Relaxed crystal structures

BaAlGeH (P3m1), relaxed in r2SCAN+rVV10:
{"group": "P3m1", "cell": {"a": 4.335, "c": 5.219}, "sites": [["Ba", "1a", 0, 0, 0], ["Al", "1b", "1/3", "2/3", 0.4606], ["Ge", "1c", "2/3", "1/3", 0.5473], ["H", "1b", "1/3", "2/3", 0.1308]]}

BaAlSnH (P3m1), relaxed in r2SCAN+rVV10:
{"group": "P3m1", "cell": {"a": 4.588, "c": 5.293}, "sites": [["Ba", "1a", 0, 0, 0], ["Al", "1b", "1/3", "2/3", 0.4352], ["Sn", "1c", "2/3", "1/3", 0.5431], ["H", "1b", "1/3", "2/3", 0.1111]]}

KAlSbH (P3m1), relaxed in r2SCAN+rVV10:
{"group": "P3m1", "cell": {"a": 4.378, "c": 5.928}, "sites": [["K", "1a", 0, 0, 0], ["Al", "1b", "1/3", "2/3", 0.4212], ["Sb", "1c", "2/3", "1/3", 0.5691], ["H", "1b", "1/3", "2/3", 0.1431]]}

KSi2H (P3m1), relaxed in r2SCAN+rVV10:
{"group": "P3m1", "cell": {"a": 3.913, "c": 5.952}, "sites": [["K", "1a", 0, 0, 0], ["Si", "1b", "1/3", "2/3", 0.4427], ["Si", "1c", "2/3", "1/3", 0.5692], ["H", "1b", "1/3", "2/3", 0.1831]]}

KSn2H (P3m1), relaxed in r2SCAN+rVV10:
{"group": "P3m1", "cell": {"a": 4.601, "c": 6.068}, "sites": [["K", "1a", 0, 0, 0], ["Sn", "1b", "1/3", "2/3", 0.4099], ["Sn", "1c", "2/3", "1/3", 0.5851], ["H", "1b", "1/3", "2/3", 0.1109]]}

NaSi2H (P3m1), relaxed in r2SCAN+rVV10:
{"group": "P3m1", "cell": {"a": 3.822, "c": 5.413}, "sites": [["Na", "1a", 0, 0, 0], ["Si", "1b", "1/3", "2/3", 0.4429], ["Si", "1c", "2/3", "1/3", 0.5918], ["H", "1b", "1/3", "2/3", 0.1562]]}

BaSn2H (P3m1), relaxed in r2SCAN+rVV10:
{"group": "P3m1", "cell": {"a": 4.991, "c": 5.061}, "sites": [["Ba", "1a", 0, 0, 0], ["Sn", "1b", "1/3", "2/3", 0.4654], ["Sn", "1c", "2/3", "1/3", 0.5548], ["H", "1b", "1/3", "2/3", 0.0914]]}

BaGe2H (P3m1), relaxed in r2SCAN+rVV10:
{"group": "P3m1", "cell": {"a": 4.51, "c": 4.919}, "sites": [["Ba", "1a", 0, 0, 0], ["Ge", "1b", "1/3", "2/3", 0.4796], ["Ge", "1c", "2/3", "1/3", 0.548], ["H", "1b", "1/3", "2/3", 0.1407]]}

BaPdBiH (P3m1), relaxed in r2SCAN+rVV10:
{"group": "P3m1", "cell": {"a": 4.728, "c": 4.95}, "sites": [["Ba", "1a", 0, 0, 0], ["Pd", "1b", "1/3", "2/3", 0.4411], ["Bi", "1c", "2/3", "1/3", 0.5135], ["H", "1b", "1/3", "2/3", 0.1089]]}

BaPtSbH (P3m1), relaxed in r2SCAN+rVV10:
{"group": "P3m1", "cell": {"a": 4.596, "c": 4.957}, "sites": [["Ba", "1a", 0, 0, 0], ["Pt", "1b", "1/3", "2/3", 0.4553], ["Sb", "1c", "2/3", "1/3", 0.5203], ["H", "1b", "1/3", "2/3", 0.1278]]}
